Relaxed point defects in SeP2S3Br2Zn8 (P1)

Each is one defect in a periodic cell, named by the atoms that it adds and removes. Nearby atoms may have rearranged, and its site needn't be the most stable one. Unless it was free, the lattice is the bulk crystal's, which may come from another functional.

Zn in place of one Se atom (Br8P8S12Se3Zn33, charge -1, atomic moments summing to 0.6 μB), relaxed in r2SCAN:
64
Lattice="7.922 6.7919 -6.461 7.9232 -6.7879 6.4666 7.9186 -6.8001 -6.4738" pbc="T T T"
Zn 16.052 -0.943 -10.482
S 17.817 -2.258 -9.693
S 11.908 1.195 -9.654
Br 13.854 -2.314 -9.647
Zn 9.922 -1.579 -7.562
Zn 12.089 -5.808 -7.394
Zn 20.111 -5.81 -7.383
Zn 15.621 -5.689 -7.444
Zn 17.867 -2.057 -7.385
Zn 12.104 1.024 -7.297
Zn 9.989 4.76 -7.339
Zn 13.691 -2.31 -7.002
S 13.831 -4.558 -6.45
Br 9.876 -4.453 -6.436
Br 17.826 -4.543 -6.424
Se 15.794 -1.18 -6.436
P 11.854 -1.083 -6.448
Br 9.981 2.299 -6.446
Se 7.889 5.606 -6.424
Zn 7.937 -1.749 -6.017
Zn 16.23 -7.705 -4.289
Zn 6.035 1.809 -4.253
Zn 11.601 -7.754 -4.184
Zn 19.688 -7.715 -4.155
Zn 5.985 -4.729 -4.158
Zn 11.691 -0.974 -4.164
Zn 13.871 -4.867 -4.123
Zn 16.05 -0.968 -3.993
Zn 8.293 -1.086 -3.854
Zn 9.856 2.263 -3.807
Zn 9.855 -4.499 -3.742
Zn 17.769 -4.575 -3.604
Br 13.736 -9.132 -3.362
S 17.918 -9.02 -3.346
P 15.813 -5.719 -3.254
P 7.905 -5.599 -3.242
S 11.861 -5.641 -3.211
Br 13.874 -2.306 -3.228
S 17.806 -2.279 -3.194
P 7.963 1.109 -3.228
S 11.896 1.179 -3.223
Br 5.717 -2.326 -3.086
S 10.141 -2.299 -3.06
Zn 15.536 -7.102 -1.462
Zn 7.693 -5.732 -0.975
Zn 15.619 -12.506 -0.907
Zn 12.138 -5.824 -0.867
Zn 10.119 -2.025 -0.79
Zn 13.694 -8.876 -0.686
Zn 5.732 -2.307 -0.486
Zn 13.736 -2.438 -0.413
S 13.934 -4.673 -0.055
Se 7.911 -1.204 -0.134
S 13.857 -11.21 -0.023
P 11.763 -7.889 0.032
S 5.959 -4.549 0.034
Br 9.89 -4.509 0.049
P 3.908 -1.057 0.025
P 11.983 -1.063 0.059
Zn 11.612 -7.797 2.315
Zn 6.01 -4.837 2.35
Zn 9.871 -4.526 2.737
S 11.894 -5.626 3.219
P 7.94 -5.632 3.285

Zn in place of one Se atom (Br8P8S12Se3Zn33, charge -3, atomic moments summing to 0.5 μB), loosely relaxed in r2SCAN:
64
Lattice="7.922 6.7919 -6.461 7.9232 -6.7879 6.4666 7.9186 -6.8001 -6.4738" pbc="T T T"
Zn 16.09 -0.943 -10.618
Br 13.876 -2.3 -9.66
S 17.83 -2.246 -9.679
S 11.91 1.237 -9.722
Zn 9.746 -1.983 -7.657
Zn 15.666 -5.704 -7.452
Zn 17.731 -2.055 -7.363
Zn 12.039 0.918 -7.382
Zn 9.962 4.767 -7.258
Zn 13.631 -2.311 -6.959
P 11.69 -1.19 -6.584
S 13.888 -4.576 -6.452
Br 17.796 -4.538 -6.428
Br 9.992 2.277 -6.428
Se 15.707 -1.172 -6.31
Br 10.184 -4.845 -6.229
Zn 7.903 -1.941 -6.227
Zn 19.732 -7.653 -4.254
Zn 11.596 -0.978 -4.301
Zn 11.659 -7.764 -4.188
Zn 16.166 -7.727 -4.199
Zn 6.037 -4.694 -4.245
Zn 6.064 1.827 -4.202
Zn 13.945 -4.865 -4.121
Zn 8.251 -1.04 -4.138
Zn 16.01 -0.859 -3.787
Zn 9.885 2.271 -3.793
Zn 9.902 -4.527 -3.705
Zn 17.734 -4.545 -3.62
S 18.001 -8.988 -3.49
Br 13.771 -9.11 -3.409
P 7.917 -5.624 -3.27
Br 13.844 -2.293 -3.26
S 11.939 1.149 -3.301
S 11.927 -5.655 -3.175
P 15.831 -5.728 -3.169
P 8.001 1.09 -3.237
S 3.998 1.186 -3.213
Br 5.713 -2.296 -3.106
S 10.081 -2.279 -3.123
S 17.771 -2.25 -3.143
Zn 15.871 -10.81 -1.164
Zn 15.34 -6.812 -1.152
Zn 7.652 -5.833 -1.022
Zn 12.358 0.94 -0.995
Zn 10.118 -1.963 -0.859
Zn 4.262 0.896 -0.885
Zn 12.096 -5.815 -0.844
Zn 13.562 -8.598 -0.512
Zn 5.796 -2.41 -0.515
Zn 13.852 -2.443 -0.384
Se 7.919 -1.203 -0.097
S 13.686 -11.058 -0.038
S 5.922 -4.657 -0.026
S 13.91 -4.695 -0.018
Br 9.858 -4.455 -0.028
P 3.991 -1.173 0.023
P 12.035 -1.092 -0.028
Se 15.812 -1.122 -0.037
P 11.534 -7.797 0.095
Zn 6.068 -4.809 2.296
Zn 11.544 -7.75 2.368
Zn 9.903 -4.491 2.617
P 7.974 -5.451 3.383

Zn in place of one P atom (Br8P7S12Se4Zn33, charge +1), relaxed in r2SCAN:
64
Lattice="7.922 6.7919 -6.461 7.9232 -6.7879 6.4666 7.9186 -6.8001 -6.4738" pbc="T T T"
Zn 13.819 0.932 -11.025
Zn 15.561 -1.004 -10.738
S 17.587 -2.003 -9.825
Br 13.689 -2.424 -9.674
Zn 15.614 -5.703 -7.459
Zn 17.944 -1.935 -7.525
Zn 9.997 -2.046 -7.377
Zn 12.198 0.918 -7.45
Zn 10.091 4.698 -7.437
Zn 13.687 -2.335 -6.936
Br 9.865 -4.567 -6.616
S 13.817 -4.582 -6.487
Br 17.859 -4.491 -6.52
Se 15.836 -1.249 -6.517
P 11.861 -1.095 -6.479
Br 9.939 2.266 -6.476
Se 7.927 -1.195 -6.433
Zn 11.498 -7.642 -4.287
Zn 19.48 -7.831 -4.175
Zn 13.996 -4.826 -4.186
Zn 11.638 -0.766 -4.242
Zn 5.975 1.909 -4.179
Zn 16.032 -7.759 -4.024
Zn 16.08 -1.129 -4.034
Zn 8.125 -0.937 -4.001
Zn 17.815 -4.551 -3.845
Zn 9.758 2.461 -3.799
Zn 8.068 -5.493 -3.427
Zn 10.06 -4.331 -3.352
S 19.815 -5.671 -3.285
Br 13.828 -2.261 -3.284
S 17.919 -2.298 -3.28
S 11.814 1.35 -3.258
Br 13.814 -9.054 -3.227
S 17.788 -9.079 -3.232
S 11.995 -5.595 -3.249
P 15.9 -5.63 -3.241
Br 6.008 -2.307 -3.242
S 10.029 -2.052 -3.188
P 7.928 1.21 -3.249
Zn 12.278 -5.945 -0.967
Zn 15.677 -5.751 -0.972
Zn 4.149 0.946 -0.954
Zn 12.107 0.985 -0.976
Zn 10.04 -1.83 -0.892
Zn 13.728 -2.349 -0.644
Zn 5.877 -2.226 -0.647
Zn 13.785 -9.147 -0.475
Se 15.86 -1.23 -0.215
S 13.936 -11.439 -0.11
S 5.907 -4.493 -0.055
Br 9.983 -4.486 -0.053
P 11.894 -7.971 -0.044
S 13.884 -4.574 -0.03
P 3.979 -1.123 -0.031
Se 7.937 -1.126 0.023
P 11.964 -1.069 0.035
Zn 7.809 -5.685 0.386
Zn 11.715 -7.825 2.234
Zn 5.883 -4.645 2.331
Zn 9.906 -4.536 2.734
P 7.904 -5.671 2.971
S 11.882 -5.676 3.176
Zn 7.746 -5.763 5.301

Zn in place of one P atom (Br8P7S12Se4Zn33, charge +3), relaxed in r2SCAN:
64
Lattice="7.922 6.7919 -6.461 7.9232 -6.7879 6.4666 7.9186 -6.8001 -6.4738" pbc="T T T"
Zn 16.141 -0.937 -10.53
Br 13.799 -2.26 -9.677
S 17.868 -2.246 -9.71
Zn 12.036 1.537 -7.571
Zn 9.592 -2.293 -7.542
Zn 17.963 -2.004 -7.413
Zn 9.999 4.824 -7.423
Zn 20.003 -5.769 -7.312
Zn 14.19 -2.562 -7.266
S 13.792 -4.609 -6.478
Br 9.973 -4.478 -6.471
Br 17.802 -4.51 -6.489
Br 9.949 2.197 -6.452
Se 7.919 5.591 -6.455
Zn 11.913 -1.156 -6.416
Se 7.913 -1.139 -6.405
Se 15.85 -1.139 -6.439
Zn 11.663 -7.766 -4.21
Zn 19.569 -7.717 -4.23
Zn 13.899 -4.892 -4.151
Zn 6.022 -4.776 -4.191
Zn 5.983 1.902 -4.18
Zn 16.058 -7.766 -4.049
Zn 8.142 -0.971 -3.956
Zn 16.115 -0.937 -3.994
Zn 17.725 -4.481 -3.836
Zn 9.877 -4.579 -3.721
Zn 9.818 2.293 -3.691
S 17.894 -9.047 -3.282
P 7.915 -5.629 -3.273
P 15.851 -5.642 -3.262
S 19.789 -5.571 -3.315
Br 13.823 -2.279 -3.274
Zn 11.735 -0.974 -3.335
Br 13.846 -9.076 -3.221
S 11.888 -5.634 -3.249
Br 5.918 -2.291 -3.211
S 9.921 -2.288 -3.227
S 17.867 -2.244 -3.249
P 7.908 1.162 -3.222
S 11.899 1.26 -3.22
Zn 7.7 -5.726 -1.027
Zn 15.577 -5.724 -1.015
Zn 4.192 0.888 -0.994
Zn 7.683 1.002 -0.962
Zn 12.115 -5.833 -0.93
Zn 9.974 -2.092 -0.856
Zn 13.725 -9.096 -0.554
Zn 5.813 -2.303 -0.532
Zn 13.735 -2.304 -0.422
S 13.859 -11.336 -0.026
P 11.885 -7.894 -0.004
S 5.931 -4.597 0.017
S 13.844 -4.559 -0.008
Br 9.899 -4.545 0
Se 7.902 -1.216 0.018
P 3.945 -1.137 -0.003
P 11.853 -1.096 -0.03
Zn 11.666 -7.765 2.26
Zn 6.029 -4.768 2.363
Zn 9.883 -4.547 2.677
P 7.944 -5.611 3.235
S 11.889 -5.623 3.191
Zn 7.651 -5.78 5.483

Zn in place of one P atom (Br8P7S12Se4Zn33, charge -1), relaxed in r2SCAN:
64
Lattice="7.922 6.7919 -6.461 7.9232 -6.7879 6.4666 7.9186 -6.8001 -6.4738" pbc="T T T"
Zn 16.065 -0.908 -10.522
Br 13.9 -2.338 -9.839
S 17.834 -2.16 -9.666
Zn 10.246 -1.115 -7.742
Zn 11.658 0.878 -7.507
Zn 9.969 4.812 -7.393
Zn 20.06 -5.762 -7.272
Zn 17.933 -1.955 -7.343
Zn 13.575 -2.593 -7.204
S 13.909 -4.768 -6.461
Br 17.797 -4.545 -6.452
Se 15.787 -1.302 -6.461
Se 8.059 -1.236 -6.496
Br 9.977 -4.558 -6.432
Br 9.736 2.413 -6.368
Zn 12.11 -1.181 -6.151
Zn 19.6 -7.701 -4.293
Zn 11.67 -7.761 -4.202
Zn 6.049 -4.757 -4.16
Zn 13.955 -4.847 -4.125
Zn 8.268 -0.963 -4.083
Zn 16.066 -0.972 -4.058
Zn 5.986 1.919 -4.145
Zn 16.093 -7.767 -4.047
Zn 11.581 -0.69 -3.99
Zn 9.883 -4.516 -3.775
Zn 17.772 -4.492 -3.803
Zn 9.782 2.377 -3.642
S 19.832 -5.54 -3.387
S 17.928 -9.001 -3.305
Br 13.87 -9.048 -3.228
P 15.889 -5.658 -3.204
P 7.935 -5.599 -3.209
S 11.907 -5.623 -3.244
Br 5.935 -2.261 -3.211
S 9.942 -2.264 -3.167
S 17.877 -2.221 -3.244
P 7.924 1.117 -3.229
S 3.951 1.179 -3.208
Br 13.965 -2.373 -3.14
S 11.844 1.444 -3.052
Zn 15.693 -12.471 -0.992
Zn 7.536 -5.91 -0.99
Zn 7.676 0.835 -0.984
Zn 12.088 -5.848 -0.919
Zn 15.597 -5.77 -0.928
Zn 10.02 -2.084 -0.873
Zn 4.158 0.89 -0.867
Zn 13.818 -9.066 -0.569
Zn 5.749 -2.503 -0.517
Zn 13.772 -2.322 -0.546
S 5.675 -4.805 -0.051
P 11.907 -1.102 -0.064
S 13.93 -11.306 -0.001
P 11.932 -7.922 0.01
Br 9.908 -4.578 0.025
S 13.82 -4.584 0.007
Se 7.88 -1.374 0.034
P 3.957 -1.203 0.008
Se 15.829 -1.115 0.003
Zn 11.687 -7.739 2.277
Zn 5.925 -4.923 2.284
Zn 9.856 -4.502 2.735
P 7.909 -5.622 3.194

Zn in place of one P atom (Br8P7S12Se4Zn33, charge -3), relaxed in r2SCAN:
64
Lattice="7.922 6.7919 -6.461 7.9232 -6.7879 6.4666 7.9186 -6.8001 -6.4738" pbc="T T T"
Zn 16.06 -0.918 -10.518
Br 13.844 -2.353 -9.886
S 17.854 -2.172 -9.67
Zn 11.906 0.679 -7.94
Zn 10.711 -1.504 -7.535
Zn 14.522 0.339 -7.483
Zn 11.973 -5.857 -7.342
Zn 20.076 -5.778 -7.344
Zn 17.978 -1.891 -7.335
Zn 10.033 4.727 -7.343
Zn 13.018 -2.726 -7.195
Br 17.832 -4.553 -6.507
Se 8.141 -1.254 -6.482
Se 7.948 5.634 -6.463
S 13.814 -4.771 -6.41
Se 15.853 -1.511 -6.411
Br 9.786 2.371 -6.361
Br 9.852 -4.626 -6.31
Zn 12.575 -0.658 -6.205
Zn 19.549 -7.752 -4.353
Zn 11.646 -7.719 -4.186
Zn 6.071 -4.81 -4.243
Zn 13.88 -4.844 -4.08
Zn 8.178 -0.949 -4.078
Zn 11.639 -0.911 -4.13
Zn 16.149 -0.908 -4.137
Zn 5.972 1.962 -4.135
Zn 16.146 -7.716 -3.998
Zn 17.678 -4.427 -3.855
Zn 9.816 2.348 -3.691
S 19.748 -5.487 -3.646
Zn 9.682 -4.601 -3.522
S 17.915 -9.015 -3.293
Br 13.871 -8.975 -3.18
S 11.826 -5.599 -3.185
P 15.842 -5.616 -3.185
S 9.91 -2.279 -3.214
Br 5.954 -2.239 -3.216
S 17.9 -2.204 -3.204
P 7.91 1.155 -3.221
Br 13.929 -2.388 -3.117
S 11.829 1.327 -3.117
P 7.737 -5.732 -3.011
Zn 15.719 -12.511 -1.002
Zn 7.702 1.013 -0.963
Zn 12.103 -5.814 -0.866
Zn 15.715 -5.797 -0.895
Zn 10.077 -2.057 -0.921
Zn 13.899 -9.007 -0.5
Zn 13.819 -2.362 -0.547
Zn 5.896 -2.227 -0.336
S 13.941 -11.302 -0.066
P 11.969 -1.115 -0.109
P 11.977 -7.898 0.037
S 13.889 -4.61 0.007
Br 10.008 -4.505 0.002
Se 8.03 -1.159 0.049
P 3.953 -1.121 0.029
S 5.806 -4.407 0.05
Zn 11.715 -7.746 2.305
Zn 5.928 -4.873 2.254
Zn 9.824 -4.47 2.64
P 7.905 -5.613 3.189
S 11.851 -5.586 3.257

Zn in place of one P atom (Br8P7S12Se4Zn33, charge -2, atomic moments summing to 0.5 μB), relaxed in r2SCAN:
64
Lattice="7.922 6.7919 -6.461 7.9232 -6.7879 6.4666 7.9186 -6.8001 -6.4738" pbc="T T T"
Zn 16.027 -0.94 -10.513
Br 13.846 -2.314 -9.836
S 17.823 -2.183 -9.652
Zn 11.924 0.862 -7.713
Zn 10.735 -1.376 -7.591
Zn 14.937 0.593 -7.481
Zn 20.08 -5.773 -7.376
Zn 9.982 4.732 -7.365
Zn 17.907 -1.905 -7.321
Zn 12.591 -3.005 -7.154
Br 17.796 -4.534 -6.488
Se 8.174 -1.24 -6.51
Se 7.92 5.637 -6.461
S 13.813 -4.805 -6.392
Se 15.729 -1.431 -6.408
Br 9.798 2.343 -6.389
Br 9.865 -4.689 -6.334
Zn 12.736 -0.802 -6.235
Zn 19.588 -7.7 -4.322
Zn 11.647 -7.764 -4.167
Zn 6.034 -4.771 -4.231
Zn 13.882 -4.874 -4.067
Zn 11.8 -0.961 -4.115
Zn 8.261 -0.929 -4.108
Zn 16.122 -0.884 -4.111
Zn 5.976 1.987 -4.113
Zn 16.133 -7.717 -4.018
Zn 17.697 -4.426 -3.827
Zn 9.812 2.346 -3.682
Zn 9.767 -4.565 -3.641
S 19.768 -5.469 -3.52
S 17.929 -8.958 -3.283
Br 13.863 -9.012 -3.203
S 11.84 -5.631 -3.189
P 15.85 -5.621 -3.193
S 9.984 -2.261 -3.244
Br 5.961 -2.231 -3.216
S 17.877 -2.182 -3.226
P 7.913 1.149 -3.229
S 3.932 1.204 -3.186
S 11.834 1.3 -3.162
P 7.81 -5.669 -3.125
Br 13.97 -2.4 -3.075
Zn 15.667 -12.511 -1.012
Zn 7.698 0.979 -0.974
Zn 12.082 -5.815 -0.857
Zn 15.674 -5.786 -0.909
Zn 10.07 -2.045 -0.936
Zn 4.09 0.83 -0.864
Zn 13.889 -8.997 -0.508
Zn 5.866 -2.288 -0.472
Zn 13.783 -2.35 -0.512
S 13.915 -11.286 -0.062
P 11.941 -1.082 -0.088
P 11.938 -7.91 0.028
S 13.868 -4.604 0.027
S 5.726 -4.515 -0.024
Br 9.998 -4.491 0.02
P 3.933 -1.22 0.044
Se 7.985 -1.22 0.03
Zn 11.706 -7.731 2.298
Zn 5.919 -4.87 2.256
Zn 9.849 -4.429 2.692
P 7.908 -5.57 3.181

S in place of one P atom (Br20P19S31Se10Zn80, charge +1), relaxed in r2SCAN:
160
Lattice="15.8452 0.004 0.0056 7.9163 -6.8062 -12.944 -7.9214 13.5839 -6.4601" pbc="T T T"
Zn 5.978 1.96 -17.091
Zn 13.906 1.96 -17.083
Zn 3.733 5.827 -17.127
Zn 11.651 5.845 -17.13
Zn 0.236 5.827 -16.968
Zn 8.151 5.829 -16.965
Zn 9.832 2.281 -16.687
Zn 17.764 2.281 -16.691
S 3.952 1.187 -16.185
P 7.912 1.153 -16.175
S 11.868 1.163 -16.161
P 15.839 1.158 -16.172
S 2.019 4.547 -16.174
Br 5.915 4.509 -16.155
S 9.941 4.55 -16.174
P -0.004 7.948 -16.167
S 3.962 7.97 -16.173
P 7.911 7.95 -16.161
S 11.88 7.984 -16.171
Br 13.829 4.497 -16.15
Zn 9.967 -2.085 -13.862
Zn 17.941 -2.029 -13.857
Zn 4.189 0.938 -13.867
Zn 7.676 1.037 -13.913
Zn 12.074 1.021 -13.865
Zn 15.634 1.051 -13.906
Zn 2.09 4.775 -13.859
Zn 10.009 4.798 -13.867
Zn -0.229 7.826 -13.895
Zn 7.694 7.828 -13.889
Zn 4.188 7.727 -13.846
Zn 12.113 7.725 -13.845
Zn 5.814 -2.328 -13.477
Zn 13.803 -2.34 -13.528
Zn 5.813 4.474 -13.466
Zn 13.737 4.461 -13.46
S 13.807 -4.557 -12.949
S 21.764 -4.57 -12.946
Br 9.959 -4.487 -12.946
Br 17.815 -4.526 -12.938
Se 7.94 -1.194 -12.924
Se 15.828 -1.189 -12.922
P 3.96 -1.128 -12.935
S 11.888 -1.127 -12.935
S 5.921 2.217 -12.942
Br 9.953 2.201 -12.936
S 13.834 2.183 -12.931
Br 1.987 2.251 -12.929
Se -0.009 5.578 -12.923
Se 7.92 5.583 -12.918
P 3.955 5.662 -12.924
P 11.88 5.655 -12.923
S -2 9.006 -12.936
S 5.918 9.01 -12.935
Br 9.908 9.046 -12.922
Br 1.988 9.06 -12.935
Zn 3.738 -0.957 -10.663
Zn 3.733 5.848 -10.655
Zn 11.652 5.844 -10.654
Zn 5.984 -4.831 -10.623
Zn 13.901 -4.848 -10.625
Zn 11.708 -0.987 -10.579
Zn 5.989 1.966 -10.613
Zn 13.933 1.98 -10.594
Zn -1.936 8.755 -10.608
Zn 5.986 8.759 -10.606
Zn 8.152 -0.962 -10.496
Zn 16.101 -0.954 -10.497
Zn 0.24 5.832 -10.498
Zn 8.16 5.832 -10.491
Zn 9.858 -4.541 -10.208
Zn 17.764 -4.522 -10.219
Zn 1.94 2.282 -10.2
Zn 9.843 2.278 -10.197
Zn 1.916 9.076 -10.204
Zn 9.84 9.07 -10.203
Br 5.928 -2.279 -9.697
Br 13.804 -2.258 -9.741
S 9.957 -2.249 -9.748
S 17.868 -2.246 -9.707
S 3.966 1.184 -9.71
P 7.92 1.156 -9.696
S 11.888 1.171 -9.747
P 15.858 1.161 -9.688
Br 5.918 4.513 -9.679
S 9.947 4.546 -9.697
Br 13.834 4.507 -9.681
S 2.025 4.555 -9.698
P -0.005 7.949 -9.689
S 3.955 7.993 -9.708
P 7.914 7.951 -9.686
S 11.878 7.985 -9.703
Br -2.001 11.311 -9.68
S 2.021 11.349 -9.697
Br 5.911 11.316 -9.683
S 9.941 11.346 -9.696
Zn 10.012 -2.024 -7.407
Zn 17.941 -2.021 -7.385
Zn 4.195 0.939 -7.385
Zn 12.113 0.941 -7.399
Zn 7.696 1.04 -7.426
Zn 15.618 1.038 -7.42
Zn 2.094 4.783 -7.383
Zn 10.019 4.78 -7.377
Zn 12.117 7.739 -7.382
Zn -0.227 7.833 -7.419
Zn 4.194 7.754 -7.389
Zn 7.691 7.838 -7.416
Zn -5.829 11.57 -7.389
Zn 2.089 11.585 -7.382
Zn 5.825 -2.325 -6.986
Zn 5.815 4.485 -6.994
Zn 13.743 4.48 -6.973
Zn -2.102 11.271 -6.989
Zn 5.813 11.289 -6.986
Zn 13.734 -2.317 -6.942
Se 7.928 -1.203 -6.461
Se 15.843 -1.204 -6.454
P 3.963 -1.129 -6.467
P 11.869 -1.12 -6.471
S 5.922 2.228 -6.472
S 13.836 2.221 -6.477
Br 9.922 2.259 -6.469
P 3.962 5.686 -6.464
S -2 9.019 -6.469
S 5.919 9.031 -6.46
Br 9.912 9.061 -6.451
P -3.963 12.461 -6.453
P 3.954 12.481 -6.455
Br 1.993 2.265 -6.443
Se 0.002 5.592 -6.44
Se 7.922 5.595 -6.444
P 11.884 5.675 -6.449
Br 1.991 9.066 -6.44
Se -0.006 12.403 -6.447
Se 7.923 12.401 -6.445
Zn 3.733 -0.963 -4.199
Zn 11.648 -0.944 -4.197
Zn 5.985 1.945 -4.161
Zn 3.738 5.849 -4.205
Zn 11.659 5.854 -4.182
Zn 13.902 1.972 -4.149
Zn 8.159 -0.956 -4.03
Zn 16.078 -0.955 -4.025
Zn 0.241 5.835 -4.019
Zn 8.189 5.852 -4.034
Zn 1.927 2.274 -3.742
Zn 9.841 2.284 -3.747
S 3.96 1.187 -3.253
P -0.008 1.168 -3.236
P 7.914 1.168 -3.228
S 11.875 1.202 -3.248
Br -1.995 4.518 -3.21
Br 5.89 4.541 -3.162
S 2.053 4.56 -3.212
S 9.949 4.557 -3.226
Zn -0.246 1.036 -0.975
Zn 7.688 1.053 -0.959
Zn 4.205 0.919 -0.947
Zn 12.115 0.957 -0.929

Br in place of one Se atom (Br21P20S30Se9Zn80, charge +1), relaxed in r2SCAN:
160
Lattice="15.8452 0.004 0.0056 7.9163 -6.8062 -12.944 -7.9214 13.5839 -6.4601" pbc="T T T"
Zn 5.98 1.968 -17.099
Zn 13.912 1.961 -17.085
Zn 3.728 5.833 -17.132
Zn 11.653 5.835 -17.126
Zn 0.228 5.807 -16.966
Zn 8.155 5.831 -16.967
Zn 9.858 2.283 -16.722
Zn 17.757 2.279 -16.688
S 3.955 1.187 -16.201
P 7.927 1.157 -16.197
S 11.877 1.178 -16.196
P 15.838 1.152 -16.163
S 2.021 4.542 -16.176
Br 5.912 4.503 -16.153
S 9.939 4.547 -16.174
Br 13.832 4.507 -16.151
P -0.003 7.93 -16.165
P 7.917 7.949 -16.16
S 3.964 7.971 -16.174
S 11.881 7.977 -16.171
Zn 7.721 1.305 -13.955
Zn 10.186 -2.149 -13.926
Zn 17.93 -2.013 -13.857
Zn 12.134 0.941 -13.892
Zn 4.176 0.95 -13.895
Zn 15.613 1.036 -13.895
Zn 2.084 4.773 -13.862
Zn 10.006 4.8 -13.866
Zn -0.229 7.824 -13.893
Zn 7.692 7.833 -13.89
Zn 4.19 7.736 -13.847
Zn 12.111 7.73 -13.843
Zn 5.632 -2.442 -13.562
Zn 13.744 -2.325 -13.453
Zn 5.806 4.499 -13.464
Zn 13.736 4.477 -13.46
S 13.837 -4.577 -12.946
S 21.774 -4.603 -12.942
Br 9.896 -4.517 -12.945
Br 17.843 -4.529 -12.938
Br 7.916 -1.197 -12.925
Se 15.841 -1.204 -12.919
P 3.949 -1.097 -12.93
P 11.893 -1.103 -12.913
S 5.898 2.229 -12.93
Br 9.893 2.243 -12.923
S 13.838 2.22 -12.939
Br 1.994 2.252 -12.934
Se -0.007 5.584 -12.919
Se 7.915 5.591 -12.918
P 3.943 5.672 -12.926
P 11.874 5.663 -12.923
S -2 9.007 -12.934
S 5.92 9.009 -12.931
Br 9.912 9.049 -12.922
Br 1.984 9.052 -12.924
Zn 3.729 -0.956 -10.659
Zn 3.727 5.844 -10.657
Zn 11.653 5.843 -10.653
Zn 21.831 -4.86 -10.611
Zn 13.909 -4.832 -10.62
Zn 11.674 -0.959 -10.64
Zn 5.96 1.976 -10.595
Zn 13.911 1.971 -10.609
Zn -1.937 8.755 -10.606
Zn 5.987 8.755 -10.605
Zn 16.085 -0.963 -10.494
Zn 0.234 5.829 -10.494
Zn 8.159 5.83 -10.492
Zn 8.137 -1.001 -10.253
Zn 9.854 -4.554 -10.202
Zn 17.766 -4.52 -10.22
Zn 1.914 2.281 -10.213
Zn 9.861 2.277 -10.179
Zn 1.918 9.07 -10.2
Zn 9.842 9.065 -10.205
Br 5.943 -2.285 -9.711
S 9.961 -2.272 -9.708
Br 13.832 -2.281 -9.686
S 17.873 -2.246 -9.705
S 3.949 1.181 -9.707
P 7.91 1.178 -9.709
S 11.882 1.183 -9.702
P 15.839 1.156 -9.694
Br 5.913 4.507 -9.685
S 9.943 4.549 -9.694
Br 13.833 4.513 -9.673
S 2.02 4.55 -9.699
P -0.007 7.948 -9.689
P 7.917 7.948 -9.688
S 3.956 7.986 -9.707
S 11.879 7.984 -9.704
Br -2.004 11.311 -9.681
S 2.019 11.345 -9.695
Br 5.914 11.303 -9.672
S 9.948 11.338 -9.695
Zn 10.025 -2.041 -7.372
Zn 17.939 -2.023 -7.385
Zn 4.194 0.939 -7.38
Zn 12.11 0.935 -7.376
Zn 7.693 1.047 -7.429
Zn 15.614 1.037 -7.425
Zn 2.089 4.779 -7.385
Zn 10.016 4.783 -7.376
Zn 4.196 7.734 -7.388
Zn 12.113 7.744 -7.383
Zn -0.231 7.83 -7.42
Zn 7.694 7.832 -7.419
Zn -5.828 11.564 -7.39
Zn 2.09 11.574 -7.38
Zn 13.748 -2.324 -6.98
Zn 5.821 4.477 -6.983
Zn 13.738 4.479 -6.986
Zn -2.108 11.281 -6.99
Zn 5.819 11.263 -6.985
Zn 5.817 -2.322 -6.944
Se 7.927 -1.198 -6.462
Se 15.847 -1.204 -6.455
P 3.956 -1.126 -6.463
P 11.886 -1.131 -6.456
S 5.923 2.223 -6.47
S 13.84 2.224 -6.472
Br 1.992 2.256 -6.459
Br 9.908 2.259 -6.459
P 3.959 5.669 -6.463
P 11.884 5.678 -6.453
S -2.001 9.023 -6.473
S 5.922 9.014 -6.464
Br 1.993 9.054 -6.454
P -3.969 12.469 -6.457
Se -0.003 5.592 -6.434
Se 7.922 5.593 -6.442
Br 9.912 9.06 -6.448
Se -0.003 12.393 -6.446
Se 7.923 12.381 -6.443
P 3.96 12.455 -6.45
Zn 3.734 -0.96 -4.194
Zn 11.655 -0.956 -4.188
Zn 13.906 1.936 -4.16
Zn 3.75 5.839 -4.197
Zn 11.649 5.855 -4.191
Zn 5.989 1.969 -4.145
Zn 8.16 -0.956 -4.03
Zn 16.077 -0.98 -4.027
Zn 0.241 5.831 -4.016
Zn 8.162 5.839 -4.021
Zn 1.928 2.245 -3.772
Zn 9.842 2.286 -3.741
P -0.005 1.145 -3.248
S 3.963 1.187 -3.249
P 7.918 1.164 -3.227
S 11.877 1.194 -3.244
Br -1.99 4.509 -3.186
S 2.021 4.532 -3.249
Br 5.911 4.52 -3.203
S 9.951 4.56 -3.227
Zn -0.232 1.007 -0.989
Zn 7.696 1.046 -0.958
Zn 4.218 0.933 -0.94
Zn 12.107 0.925 -0.929
